Relaxed surfaces of SiS2 (I-42d)

Miller indices refer to the conventional cell with roughly a = 5.5 Å, c = 8.8 Å. A slab's termination, or an adsorbate's site, needn't be the most stable one. Unless it was free, the lattice is the bulk crystal's, which may come from another functional.

A (001) slab (16 S and 8 Si atoms), relaxed in r2SCAN:
24
Lattice="5.5542 0 0 0 5.5542 0 0 0 31.1111" pbc="T T F"
S 1.403 4.561 6.596
Si 0.422 5.27 8.109
S 1.143 1.551 8.878
S 4.356 4.297 9.092
Si 5.477 2.788 10.122
S 4.106 1.563 11.195
S 1.332 3.983 11.222
Si 2.735 2.78 12.296
S 1.528 1.391 13.384
S 3.947 4.167 13.381
Si 2.737 0.001 14.469
S 4.126 1.209 15.556
S 1.348 4.345 15.555
Si 5.514 5.553 16.642
S 1.169 1.387 17.73
S 4.305 4.163 17.727
Si 5.512 2.774 18.816
S 4.109 1.571 19.889
S 1.328 3.991 19.916
Si 2.699 2.767 20.989
S 1.579 1.257 22.019
S 3.92 4.003 22.233
Si 3.199 0.284 23.002
S 4.18 0.993 24.515

A (100) slab (20 S and 10 Si atoms), relaxed in r2SCAN:
30
Lattice="5.5542 0 0 0 8.6956 0 0 0 27.6056" pbc="T T F"
S 4.414 7.724 6.764
S 1.485 5.471 7.069
Si 5.444 6.691 8.061
Si 2.544 4.741 8.665
S 4.403 5.167 9.376
S 1.573 3.161 9.617
S 1.195 7.549 9.606
S 4.185 1.062 9.809
Si 0.027 8.643 11.001
Si 2.819 2.116 11.058
S 1.405 1.035 12.238
S 3.999 3.243 12.425
S 4.353 7.575 12.399
S 1.39 5.411 12.594
Si 2.777 4.328 13.803
Si 0 6.504 13.803
S 4.164 5.411 15.012
S 1.555 3.243 15.181
S 1.201 7.575 15.206
S 4.149 1.035 15.368
Si 2.736 2.116 16.548
Si 5.527 8.643 16.605
S 1.369 1.062 17.796
S 3.981 3.161 17.989
S 4.36 7.549 18
S 1.151 5.167 18.229
Si 3.01 4.741 18.941
Si 0.111 6.691 19.544
S 4.07 5.471 20.536
S 1.14 7.724 20.841
